Relaxed structures from a DFT study of Mo on S's site beside a vacancy of S in the same plane in free-standing monolayer 2H-MoS2

They can include metastable forms and reference structures, such as a clean host or a free molecule. Learned potentials proposed many of the starting structures, and made any amorphous part.

A slab (Mo37S70, net moment 4 μB), relaxed in HSE06:
107
Lattice="18.902 0 0 -9.451 16.3696 0 0 0 19" pbc="T T F"
S 0 1.797 7.693
S 3.166 1.833 7.828
S 15.736 1.834 7.827
S -1.57 4.562 7.821
S 1.57 4.561 7.821
S -7.788 15.407 7.788
S 7.787 15.407 7.788
S 6.31 1.822 7.926
S 9.451 1.816 7.948
S 12.592 1.822 7.926
S 4.77 4.544 7.855
S 7.888 4.547 7.94
S 11.014 4.547 7.941
S 14.132 4.544 7.856
S 0 7.241 7.888
S -3.159 7.308 7.869
S 3.159 7.308 7.868
S 6.309 7.281 7.939
S 12.593 7.281 7.94
S -4.727 10.01 7.947
S -1.571 9.99 7.949
S 1.571 9.99 7.949
S 4.727 10.01 7.947
S -6.298 12.718 7.939
S 6.298 12.718 7.938
S 9.451 12.722 7.922
S -4.688 15.449 7.905
S 4.689 15.449 7.905
S -1.564 15.451 7.948
S 1.564 15.452 7.948
S 9.451 7.277 7.954
S 7.875 10.005 7.955
S 11.027 10.005 7.955
S -3.143 12.721 7.952
S 0 12.721 7.958
S 3.143 12.721 7.951
Mo 9.45 16.34 9.194
Mo -1.464 2.71 9.294
Mo 1.463 2.709 9.295
Mo 3.175 5.456 9.34
Mo 15.727 5.456 9.34
Mo 3.149 0.03 9.387
Mo 15.753 0.03 9.387
Mo 4.696 2.747 9.431
Mo 14.206 2.747 9.431
Mo 0 5.314 9.36
Mo 6.3 0.005 9.474
Mo 9.451 0 9.499
Mo 12.602 0.005 9.474
Mo 7.871 2.731 9.488
Mo 11.031 2.731 9.488
Mo 6.294 5.45 9.468
Mo 9.451 5.456 9.498
Mo 12.608 5.45 9.469
Mo -1.569 8.132 9.458
Mo 1.569 8.132 9.458
Mo -4.717 8.177 9.474
Mo 4.717 8.177 9.473
Mo 7.875 8.185 9.499
Mo 11.027 8.185 9.5
Mo -6.3 10.916 9.501
Mo -3.149 10.899 9.498
Mo 0 10.893 9.499
Mo 3.149 10.899 9.498
Mo 6.3 10.916 9.5
Mo 9.451 10.923 9.497
Mo -4.73 13.648 9.48
Mo -1.575 13.636 9.502
Mo 1.575 13.636 9.502
Mo 4.73 13.648 9.479
Mo -7.888 13.664 9.451
Mo 7.888 13.663 9.45
S 3.014 1.887 10.912
S 15.89 1.887 10.913
S 0 7.103 10.944
S -7.93 15.619 10.922
S 7.929 15.617 10.923
S 6.257 1.834 11.008
S 9.451 1.825 11.04
S 12.645 1.834 11.008
S 4.649 4.545 10.974
S 7.858 4.547 11.035
S 11.044 4.547 11.035
S 14.253 4.544 10.974
S -3.121 7.189 10.981
S 3.121 7.188 10.981
S 6.283 7.262 11.027
S 9.451 7.273 11.049
S 12.619 7.262 11.027
S -1.57 9.949 11.029
S 1.57 9.949 11.028
S -4.72 9.985 11.041
S 4.72 9.985 11.041
S 7.875 10.009 11.048
S 11.026 10.009 11.048
S -3.162 12.73 11.04
S 0 12.717 11.049
S 3.161 12.73 11.04
S -6.321 12.763 11.023
S 6.321 12.763 11.022
S 9.451 12.77 11.015
S -4.761 15.497 10.991
S -1.586 15.466 11.04
S 1.586 15.466 11.04
S 4.761 15.497 10.99
S 0 3.688 11.109
Mo -0.004 1.372 11.307

A slab (Mo37S70), relaxed in HSE06:
107
Lattice="18.902 0 0 -9.451 16.3696 0 0 0 19" pbc="T T F"
S 0.051 1.762 7.744
S -1.587 4.642 7.812
S 15.647 1.757 7.874
S 3.223 1.775 7.957
S 14.128 4.55 7.984
S 1.578 4.608 7.954
S -3.182 7.342 7.968
S 0.021 7.297 8.016
S -7.87 15.44 8.023
S 7.881 15.431 8.022
S 6.327 1.824 8.097
S 9.46 1.824 8.129
S 12.599 1.828 8.096
S 11.004 4.548 8.114
S 4.712 4.569 8.108
S 7.864 4.555 8.145
S 3.159 7.251 8.138
S 9.428 7.274 8.144
S 12.57 7.282 8.087
S -4.742 10.029 8.081
S -1.565 10.035 8.071
S 1.591 9.991 8.126
S 11.008 10.003 8.121
S -6.307 12.731 8.092
S -3.136 12.738 8.093
S 0.02 12.735 8.118
S 3.157 12.713 8.14
S 6.303 12.711 8.129
S 9.445 12.713 8.103
S -4.685 15.438 8.058
S 4.711 15.43 8.084
S -1.548 15.462 8.111
S 1.586 15.459 8.124
S 6.287 7.272 8.162
S 4.725 9.982 8.162
S 7.863 9.991 8.153
Mo -1.508 2.736 9.184
Mo 1.523 2.712 9.365
Mo -3.137 5.486 9.419
Mo 15.796 0.013 9.549
Mo -0.003 0.101 9.493
Mo -0.087 5.414 9.466
Mo 6.305 -0.001 9.636
Mo 12.631 0.011 9.647
Mo 4.704 2.725 9.602
Mo 14.255 2.759 9.553
Mo 3.092 5.402 9.64
Mo 12.618 5.454 9.616
Mo 1.554 8.144 9.649
Mo -4.725 8.188 9.599
Mo -1.585 8.17 9.562
Mo -6.305 10.921 9.649
Mo -3.151 10.913 9.629
Mo -4.723 13.644 9.63
Mo -7.888 13.661 9.622
Mo 7.894 13.662 9.638
Mo -6.299 16.361 9.554
Mo 9.466 0.004 9.671
Mo 7.876 2.726 9.675
Mo 11.047 2.736 9.665
Mo 6.276 5.446 9.694
Mo 9.45 5.455 9.687
Mo 4.708 8.161 9.71
Mo 7.866 8.178 9.707
Mo 11.023 8.184 9.667
Mo 0.002 10.904 9.653
Mo 3.148 10.897 9.695
Mo 6.3 10.91 9.701
Mo 9.448 10.917 9.678
Mo -1.567 13.64 9.656
Mo 1.587 13.642 9.677
Mo 4.739 13.645 9.668
S 3.016 1.82 11.039
S 16.066 1.924 11.012
S 1.249 4.361 11.13
S 14.321 4.566 11.082
S -3.115 7.198 11.082
S -0.088 7.158 11.102
S -7.919 15.567 11.101
S 7.935 15.577 11.114
S 6.259 1.815 11.184
S 9.47 1.823 11.218
S 12.704 1.858 11.158
Mo -0.282 2.451 11.184
S 4.661 4.498 11.197
S 7.868 4.535 11.233
S 11.071 4.552 11.207
S 3.091 7.207 11.215
S 9.464 7.272 11.238
S 12.636 7.264 11.174
S -4.717 9.988 11.174
S -1.587 9.96 11.159
S 1.548 9.962 11.213
S 7.882 10.01 11.246
S 11.038 10.009 11.214
S -3.156 12.726 11.186
S -0.001 12.722 11.209
S 3.162 12.737 11.227
S -6.311 12.76 11.181
S 6.327 12.767 11.217
S 9.461 12.769 11.198
S -4.753 15.475 11.154
S -1.579 15.462 11.201
S 1.607 15.476 11.212
S 4.795 15.51 11.163
S 6.285 7.255 11.256
S 4.716 9.994 11.251

A slab (Mo37S70, charge -1, net moment 1 μB), relaxed in r2SCAN+rVV10:
107
Lattice="19.0338 0 0 -9.5169 16.4837 0 0 0 19" pbc="T T F"
S 0.052 1.769 7.734
S -1.603 4.67 7.761
S 3.242 1.79 7.945
S 15.76 1.776 7.87
S 1.555 4.647 7.952
S 14.248 4.59 7.987
S -3.209 7.391 7.951
S 0.017 7.361 7.989
S -1.578 10.125 8.044
S -7.914 15.538 8
S 7.928 15.529 7.995
S -4.716 15.551 8.049
S 6.368 1.842 8.097
S 9.527 1.843 8.131
S 12.691 1.847 8.093
S 4.735 4.598 8.103
S 7.916 4.586 8.148
S 11.086 4.581 8.116
S 3.173 7.303 8.126
S 9.493 7.319 8.144
S 12.66 7.329 8.082
S -4.775 10.097 8.068
S 1.6 10.066 8.112
S 7.913 10.054 8.146
S 11.086 10.066 8.113
S -6.346 12.817 8.077
S -3.158 12.836 8.08
S 0.02 12.836 8.107
S 3.175 12.806 8.13
S 6.337 12.795 8.115
S 9.51 12.795 8.087
S 4.743 15.543 8.075
S -1.559 15.579 8.106
S 1.597 15.575 8.12
S 6.326 7.317 8.16
S 4.751 10.05 8.153
Mo -1.506 2.773 9.176
Mo 1.52 2.725 9.356
Mo -3.107 5.537 9.409
Mo 15.91 0.012 9.543
Mo -0.002 0.072 9.475
Mo -0.155 5.488 9.455
Mo -1.601 8.247 9.538
Mo -6.344 16.475 9.55
Mo 6.347 0.001 9.64
Mo 12.72 0.015 9.65
Mo 4.725 2.742 9.605
Mo 14.364 2.781 9.554
Mo 3.095 5.444 9.63
Mo 12.717 5.494 9.62
Mo -4.754 8.244 9.594
Mo 1.556 8.205 9.64
Mo -6.347 10.996 9.645
Mo -3.173 10.997 9.62
Mo -0.002 10.989 9.644
Mo -4.756 13.741 9.627
Mo -7.94 13.752 9.611
Mo 7.943 13.751 9.624
Mo 9.532 0.008 9.677
Mo 7.928 2.746 9.685
Mo 11.129 2.757 9.674
Mo 6.31 5.48 9.7
Mo 9.518 5.49 9.697
Mo 4.731 8.217 9.71
Mo 7.917 8.232 9.712
Mo 11.102 8.239 9.671
Mo 3.163 10.977 9.692
Mo 6.338 10.984 9.699
Mo 9.513 10.989 9.674
Mo -1.579 13.742 9.654
Mo 1.597 13.743 9.677
Mo 4.769 13.741 9.665
S 3.016 1.832 11.046
S 16.193 1.938 11.014
S 1.188 4.382 11.114
S 14.459 4.606 11.08
S -0.114 7.223 11.108
S -3.115 7.252 11.085
S -7.981 15.67 11.099
S 8 15.68 11.109
S 6.293 1.828 11.198
S 9.537 1.838 11.234
S 12.804 1.875 11.17
Mo -0.291 2.415 11.194
S 4.669 4.53 11.205
S 7.917 4.568 11.249
S 11.158 4.585 11.224
S 3.094 7.253 11.218
S 12.732 7.315 11.185
S -1.6 10.037 11.154
S 1.55 10.033 11.213
S -4.744 10.058 11.177
S 11.116 10.08 11.22
S -6.355 12.849 11.184
S -3.179 12.818 11.189
S -0.003 12.815 11.214
S 3.182 12.829 11.234
S 6.369 12.856 11.219
S 9.524 12.859 11.195
S -4.791 15.584 11.161
S -1.592 15.572 11.213
S 1.62 15.588 11.224
S 4.835 15.62 11.169
S 6.318 7.305 11.266
S 9.53 7.323 11.251
S 4.74 10.064 11.257
S 7.933 10.081 11.252

A slab (Mo37S70, charge -1, net moment 3 μB), relaxed in r2SCAN+rVV10:
107
Lattice="19.0338 0 0 -9.5169 16.4837 0 0 0 19" pbc="T T F"
S 0.011 1.798 7.745
S -1.587 4.65 7.753
S 3.246 1.794 7.894
S 15.777 1.78 7.854
S 14.24 4.584 7.94
S 1.596 4.655 7.885
S -3.193 7.368 7.93
S 6.371 1.836 8.044
S 12.675 1.828 8.046
S 0.025 7.337 7.973
S 12.664 7.332 8.041
S -4.768 10.088 8.037
S -1.572 10.096 8.028
S -6.347 12.814 8.041
S -3.154 12.82 8.047
S -7.916 15.545 7.956
S -4.717 15.544 8.006
S 7.918 15.543 7.979
S 9.523 1.834 8.082
S 4.748 4.604 8.056
S 7.92 4.587 8.097
S 11.084 4.579 8.068
S 3.183 7.321 8.088
S 6.332 7.329 8.118
S 9.496 7.327 8.1
S 1.603 10.066 8.085
S 4.758 10.062 8.124
S 7.916 10.067 8.113
S 11.086 10.074 8.078
S 0.02 12.82 8.077
S 3.18 12.807 8.103
S 6.341 12.808 8.094
S 9.503 12.809 8.061
S 4.745 15.544 8.051
S -1.56 15.565 8.063
S 1.593 15.561 8.081
Mo -1.552 2.791 9.21
Mo 1.556 2.761 9.307
Mo 0.002 0.073 9.446
Mo -0.075 5.423 9.415
Mo -3.134 5.489 9.387
Mo 15.897 0.033 9.527
Mo 14.331 2.764 9.517
Mo -1.59 8.215 9.524
Mo -6.345 16.478 9.502
Mo 9.527 0.001 9.633
Mo 12.708 0.009 9.615
Mo 4.734 2.743 9.552
Mo 7.928 2.744 9.633
Mo 11.12 2.752 9.625
Mo 3.112 5.461 9.592
Mo 9.518 5.492 9.648
Mo 12.712 5.491 9.577
Mo -4.751 8.234 9.562
Mo 1.568 8.206 9.612
Mo 11.104 8.241 9.63
Mo -6.344 10.994 9.61
Mo -3.168 10.982 9.593
Mo 0.001 10.977 9.62
Mo 9.515 10.997 9.643
Mo -4.753 13.736 9.588
Mo -1.579 13.733 9.619
Mo 1.594 13.736 9.646
Mo 4.769 13.745 9.643
Mo -7.937 13.758 9.576
Mo 7.942 13.766 9.607
Mo -3.169 16.481 9.592
Mo 6.32 5.486 9.652
Mo 4.741 8.225 9.675
Mo 7.923 8.239 9.672
Mo 3.167 10.978 9.665
Mo 6.343 10.993 9.672
S 3.02 1.842 10.995
S 16.131 1.961 10.991
S -3.127 7.226 11.048
S 6.295 1.828 11.146
S 12.776 1.865 11.137
S 1.269 4.344 11.064
S 14.421 4.58 11.05
S -0.077 7.182 11.062
S 12.729 7.311 11.145
S -1.595 10.018 11.131
S -4.744 10.05 11.144
S -6.352 12.85 11.146
S -4.79 15.587 11.114
S 4.821 15.627 11.145
S -7.97 15.678 11.063
S 7.999 15.709 11.093
S 9.53 1.835 11.186
S 4.684 4.533 11.156
S 7.921 4.566 11.199
S 11.151 4.582 11.174
S 3.11 7.261 11.187
S 6.328 7.305 11.225
S 9.533 7.321 11.207
S 1.557 10.031 11.189
S 4.748 10.067 11.228
S 7.94 10.084 11.22
S 11.119 10.08 11.184
S -3.179 12.812 11.155
S -0.006 12.808 11.184
S 3.18 12.829 11.208
S 6.371 12.863 11.198
S 9.531 12.867 11.166
S -1.596 15.569 11.17
S 1.608 15.583 11.188
Mo -0.226 2.293 11.255

A slab (Mo37S70, charge -1, net moment 1 μB), relaxed in r2SCAN+rVV10:
107
Lattice="19.0338 0 0 -9.5169 16.4837 0 0 0 19" pbc="T T F"
S -0.04 1.751 7.734
S 1.614 4.65 7.761
S 3.285 1.758 7.871
S 15.804 1.771 7.945
S -1.543 4.629 7.952
S 4.797 4.571 7.988
S -0.005 7.341 7.988
S 3.222 7.372 7.951
S 1.59 10.106 8.044
S -7.915 15.511 7.994
S 4.728 15.533 8.048
S 7.925 15.519 7.999
S 6.354 1.829 8.094
S 9.519 1.825 8.132
S 12.678 1.824 8.097
S 7.959 4.562 8.117
S 11.129 4.567 8.148
S 14.311 4.58 8.103
S -3.16 7.285 8.125
S 6.386 7.31 8.083
S 9.552 7.301 8.145
S -1.587 10.047 8.112
S 7.96 10.048 8.113
S 11.132 10.035 8.146
S 4.787 10.078 8.068
S -6.324 12.776 8.115
S -3.163 12.788 8.13
S -0.008 12.818 8.106
S 3.17 12.818 8.079
S 6.358 12.798 8.077
S 9.536 12.777 8.087
S -4.73 15.525 8.075
S -1.585 15.557 8.12
S 1.571 15.561 8.106
S 12.72 7.299 8.16
S -4.739 10.031 8.153
Mo 1.517 2.754 9.178
Mo -1.508 2.706 9.356
Mo 3.117 5.518 9.41
Mo 0.014 0.052 9.474
Mo 0.168 5.469 9.456
Mo 1.613 8.228 9.538
Mo -6.381 16.478 9.543
Mo 6.356 16.456 9.548
Mo 14.321 2.724 9.605
Mo 4.681 2.763 9.555
Mo -3.083 5.427 9.63
Mo 6.329 5.475 9.621
Mo -1.544 8.187 9.64
Mo 4.766 8.226 9.595
Mo 0.014 10.971 9.644
Mo 3.185 10.978 9.62
Mo 6.359 10.977 9.645
Mo -7.93 13.733 9.624
Mo 4.768 13.723 9.626
Mo 7.952 13.733 9.61
Mo -3.191 16.481 9.65
Mo 3.182 16.466 9.64
Mo 7.917 2.739 9.674
Mo 11.118 2.728 9.686
Mo 9.528 5.472 9.698
Mo 12.736 5.462 9.701
Mo -4.719 8.199 9.71
Mo 7.944 8.22 9.671
Mo 11.129 8.213 9.712
Mo -6.326 10.965 9.698
Mo -3.151 10.958 9.691
Mo 9.533 10.971 9.674
Mo -4.757 13.722 9.665
Mo -1.585 13.725 9.676
Mo 1.591 13.724 9.653
Mo -0.003 16.473 9.678
S 16.031 1.813 11.045
S 2.852 1.92 11.015
S -1.178 4.365 11.112
S 4.585 4.588 11.081
S 0.126 7.205 11.108
S 3.126 7.234 11.085
S -7.988 15.662 11.108
S 7.993 15.652 11.098
S 9.509 1.819 11.235
S 12.753 1.81 11.198
S 6.242 1.856 11.171
Mo 0.298 2.396 11.193
S 11.13 4.549 11.25
S 14.378 4.512 11.205
S 7.888 4.566 11.225
S -3.082 7.235 11.218
S 6.313 7.297 11.185
S -1.538 10.014 11.213
S 1.612 10.019 11.153
S 4.756 10.04 11.177
S 7.929 10.062 11.22
S -6.357 12.838 11.219
S -3.17 12.81 11.233
S 0.015 12.796 11.213
S 3.191 12.8 11.189
S 6.367 12.831 11.183
S 9.522 12.841 11.194
S -4.823 15.602 11.168
S -1.608 15.569 11.224
S 1.604 15.554 11.213
S 4.804 15.566 11.16
S 9.516 7.304 11.251
S 12.728 7.286 11.266
S -4.728 10.045 11.257
S 11.113 10.063 11.252

A slab (Mo37S70, charge -1, net moment 5 μB), relaxed in r2SCAN+rVV10:
107
Lattice="19.0338 0 0 -9.5169 16.4837 0 0 0 19" pbc="T T F"
S 0.008 1.794 7.682
S 3.179 1.848 7.815
S 15.84 1.837 7.823
S -1.58 4.587 7.813
S 1.61 4.61 7.761
S -7.847 15.506 7.79
S 7.851 15.524 7.792
S 6.35 1.839 7.934
S 12.679 1.837 7.937
S 4.81 4.577 7.85
S 14.238 4.576 7.862
S 0.003 7.328 7.853
S 6.359 7.333 7.942
S -3.178 7.359 7.87
S 3.192 7.372 7.852
S -1.581 10.073 7.945
S 1.586 10.08 7.938
S 4.765 10.088 7.946
S -6.329 12.801 7.939
S 6.339 12.812 7.938
S 9.521 12.809 7.922
S -4.724 15.562 7.91
S 4.721 15.56 7.91
S 9.515 1.833 7.963
S 7.946 4.579 7.953
S 11.095 4.579 7.955
S 9.522 7.326 7.966
S 12.688 7.329 7.951
S -4.753 10.078 7.954
S 7.934 10.074 7.96
S 11.11 10.071 7.962
S -3.161 12.817 7.957
S 0 12.823 7.962
S 3.165 12.821 7.953
S -1.577 15.568 7.959
S 1.574 15.568 7.958
Mo 1.47 2.772 9.246
Mo 9.529 16.448 9.218
Mo -1.471 2.713 9.286
Mo 0.034 5.379 9.312
Mo 3.194 5.504 9.323
Mo 15.848 5.496 9.349
Mo 3.16 0.03 9.39
Mo 15.863 0.028 9.399
Mo 4.718 2.771 9.435
Mo 14.311 2.765 9.443
Mo 1.585 8.203 9.443
Mo 6.337 0.011 9.491
Mo 9.515 0.005 9.519
Mo 12.692 0.007 9.492
Mo 7.921 2.752 9.509
Mo 11.109 2.75 9.51
Mo 6.336 5.49 9.48
Mo 9.519 5.493 9.519
Mo 12.704 5.485 9.488
Mo -4.739 8.233 9.489
Mo -1.575 8.2 9.457
Mo 4.751 8.24 9.476
Mo 7.932 8.244 9.513
Mo 11.11 8.241 9.517
Mo -6.336 10.99 9.513
Mo -3.164 10.982 9.51
Mo 0.003 10.979 9.503
Mo 3.172 10.984 9.503
Mo 6.346 10.997 9.509
Mo 9.521 10.999 9.506
Mo -7.927 13.749 9.456
Mo -4.759 13.746 9.493
Mo -1.586 13.738 9.517
Mo 1.586 13.738 9.516
Mo 4.762 13.747 9.491
Mo 7.938 13.764 9.454
S 2.962 1.921 10.912
S 16.016 1.895 10.925
S 0.013 7.154 10.938
S -7.981 15.698 10.933
S 7.993 15.719 10.938
S 12.741 1.848 11.033
S 6.282 1.854 11.03
S 4.66 4.581 10.98
S 14.371 4.574 10.995
S -3.121 7.24 10.997
S 3.133 7.241 10.978
S 6.322 7.317 11.044
S -1.572 10.022 11.041
S 1.583 10.019 11.035
S -6.357 12.849 11.044
S 6.367 12.858 11.041
S 9.518 12.863 11.026
S -4.806 15.614 11.01
S 4.8 15.606 11.015
S 9.514 1.841 11.069
S -0.146 3.783 11.097
S 7.907 4.581 11.061
S 11.126 4.579 11.064
S 9.518 7.327 11.074
S 12.717 7.312 11.051
S -4.743 10.056 11.062
S 4.752 10.06 11.054
S 7.932 10.084 11.066
S 11.107 10.081 11.069
S -3.181 12.823 11.062
S 0.002 12.809 11.068
S 3.184 12.822 11.059
S -1.603 15.58 11.065
S 1.599 15.577 11.065
Mo 0.125 1.473 11.318

A slab (Mo37S70, charge -1, net moment 1 μB), relaxed in HSE06:
107
Lattice="18.902 0 0 -9.451 16.3696 0 0 0 19" pbc="T T F"
S 0.059 1.751 7.75
S -1.583 4.64 7.797
S 15.645 1.751 7.876
S 1.564 4.611 7.942
S 3.221 1.775 7.957
S 14.149 4.552 8
S -3.183 7.334 7.969
S 0.021 7.333 7.983
S -7.863 15.43 8.012
S 7.871 15.417 8.002
S 6.324 1.827 8.103
S 9.461 1.828 8.136
S 12.602 1.83 8.101
S 11.012 4.547 8.124
S 4.709 4.565 8.105
S 3.155 7.255 8.126
S 9.433 7.268 8.149
S 12.577 7.275 8.095
S -4.74 10.024 8.081
S 1.59 10.006 8.112
S 7.863 9.984 8.149
S 11.013 9.994 8.122
S -1.569 10.055 8.056
S -6.303 12.726 8.089
S -3.138 12.746 8.09
S 0.017 12.748 8.112
S 3.151 12.719 8.131
S 6.294 12.705 8.117
S 9.447 12.704 8.095
S -4.687 15.442 8.06
S 4.703 15.43 8.077
S -1.552 15.47 8.113
S 1.582 15.466 8.123
S 7.866 4.553 8.151
S 6.287 7.268 8.159
S 4.721 9.982 8.152
Mo -1.507 2.732 9.181
Mo 1.515 2.711 9.358
Mo -3.099 5.486 9.429
Mo -0.112 5.483 9.438
Mo 15.792 0.002 9.539
Mo -0.009 0.067 9.477
Mo -1.583 8.192 9.545
Mo 6.301 0.001 9.64
Mo 12.628 0.01 9.647
Mo 4.697 2.725 9.603
Mo 14.26 2.754 9.56
Mo 3.083 5.408 9.623
Mo 12.629 5.452 9.626
Mo -4.719 8.185 9.602
Mo 1.55 8.161 9.631
Mo -6.302 10.918 9.648
Mo -3.151 10.921 9.624
Mo -0.001 10.916 9.642
Mo -4.724 13.646 9.629
Mo 7.888 13.651 9.622
Mo 11.015 13.654 9.614
Mo -6.303 16.361 9.552
Mo 9.464 0.007 9.675
Mo 7.874 2.727 9.681
Mo 11.05 2.735 9.672
Mo 6.271 5.444 9.693
Mo 9.453 5.452 9.694
Mo 4.704 8.162 9.7
Mo 7.866 8.174 9.705
Mo 11.027 8.179 9.672
Mo 3.144 10.903 9.684
Mo 6.296 10.906 9.692
Mo 9.448 10.911 9.673
Mo -1.569 13.647 9.654
Mo 1.584 13.647 9.672
Mo 4.734 13.642 9.659
S 2.998 1.823 11.038
S 16.064 1.907 11.003
S 1.228 4.388 11.084
S 14.345 4.562 11.085
S -3.092 7.205 11.082
S -0.095 7.189 11.1
S -1.585 9.971 11.148
S -7.929 15.561 11.093
S 7.935 15.562 11.099
S 6.252 1.817 11.187
S 9.469 1.824 11.223
S 12.707 1.854 11.163
Mo -0.285 2.412 11.195
S 4.645 4.503 11.192
S 7.863 4.536 11.236
S 11.077 4.55 11.215
S 3.08 7.21 11.198
S 9.464 7.271 11.24
S 12.644 7.263 11.181
S -4.711 9.989 11.173
S 1.545 9.97 11.2
S 4.71 9.994 11.24
S 7.879 10.009 11.239
S 11.039 10.008 11.213
S -3.157 12.731 11.184
S -0.002 12.727 11.204
S 3.159 12.739 11.22
S -6.312 12.759 11.178
S 6.324 12.763 11.206
S 9.456 12.766 11.187
S -4.76 15.477 11.155
S -1.582 15.464 11.203
S 1.606 15.476 11.212
S 4.796 15.504 11.157
S 6.277 7.256 11.25

A slab (Mo37S70, charge -1, net moment 3 μB), relaxed in HSE06:
107
Lattice="18.902 0 0 -9.451 16.3696 0 0 0 19" pbc="T T F"
S -0.001 1.791 7.735
S -1.578 4.609 7.727
S 15.686 1.778 7.831
S 1.58 4.63 7.847
S 3.215 1.788 7.862
S 14.145 4.553 7.907
S -3.173 7.31 7.892
S 0.024 7.285 7.928
S -7.86 15.434 7.912
S 7.857 15.434 7.936
S 6.322 1.826 8.001
S 9.456 1.823 8.037
S 12.592 1.818 8.006
S 11.008 4.548 8.025
S 4.713 4.573 8.016
S 3.159 7.271 8.042
S 12.576 7.28 8
S -4.736 10.016 7.992
S -1.563 10.026 7.982
S 1.591 9.999 8.035
S 11.009 10.003 8.031
S -6.303 12.724 7.996
S -3.135 12.732 8.001
S 0.018 12.734 8.03
S 6.295 12.719 8.046
S 9.436 12.719 8.015
S -4.688 15.44 7.964
S 4.714 15.442 8.01
S -1.552 15.46 8.018
S 1.582 15.457 8.036
S 7.864 4.556 8.052
S 6.288 7.278 8.07
S 9.43 7.276 8.055
S 4.724 9.994 8.075
S 7.86 9.997 8.065
S 3.156 12.721 8.055
Mo -1.546 2.777 9.201
Mo 1.538 2.751 9.273
Mo -3.109 5.451 9.349
Mo 0.001 0.052 9.397
Mo -0.071 5.393 9.368
Mo 6.302 -0.001 9.541
Mo 15.784 0.032 9.484
Mo 4.701 2.726 9.506
Mo 14.233 2.749 9.476
Mo 3.091 5.428 9.546
Mo 12.623 5.455 9.53
Mo -4.719 8.176 9.512
Mo -1.581 8.159 9.472
Mo -3.148 10.907 9.538
Mo -4.722 13.641 9.535
Mo -7.882 13.659 9.523
Mo -6.305 16.365 9.455
Mo 9.46 0.002 9.58
Mo 12.619 0.01 9.564
Mo 7.871 2.727 9.58
Mo 11.042 2.734 9.573
Mo 6.276 5.45 9.599
Mo 9.451 5.455 9.595
Mo 1.558 8.154 9.556
Mo 4.708 8.17 9.618
Mo 7.867 8.182 9.616
Mo 11.026 8.184 9.578
Mo -6.301 10.916 9.556
Mo 0 10.903 9.564
Mo 3.144 10.904 9.608
Mo 6.298 10.917 9.615
Mo 9.448 10.919 9.588
Mo -1.571 13.639 9.564
Mo 1.581 13.642 9.59
Mo 4.734 13.651 9.588
Mo 7.883 13.666 9.553
S 2.997 1.832 10.943
S 15.995 1.94 10.949
S 1.298 4.349 11
S 14.317 4.554 11
S -0.076 7.142 11.003
S -3.104 7.182 10.995
S -7.914 15.561 11.008
S 7.941 15.588 11.035
S 6.252 1.815 11.088
S 9.462 1.823 11.124
S 12.682 1.853 11.08
S 4.656 4.505 11.099
S 7.865 4.536 11.138
S 11.07 4.552 11.115
S 3.091 7.221 11.126
S 9.464 7.272 11.145
S 12.638 7.263 11.088
S -4.712 9.982 11.083
S -1.585 9.951 11.068
S 1.545 9.966 11.124
S 11.04 10.011 11.122
S -3.159 12.724 11.093
S -0.008 12.721 11.119
S 3.155 12.741 11.143
S -6.308 12.758 11.085
S 6.323 12.771 11.135
S 9.463 12.774 11.104
S -4.759 15.478 11.055
S -1.587 15.462 11.108
S 1.594 15.475 11.126
S 4.783 15.515 11.088
S 6.284 7.258 11.162
S 4.714 9.999 11.163
S 7.883 10.014 11.155
Mo -0.18 2.214 11.273
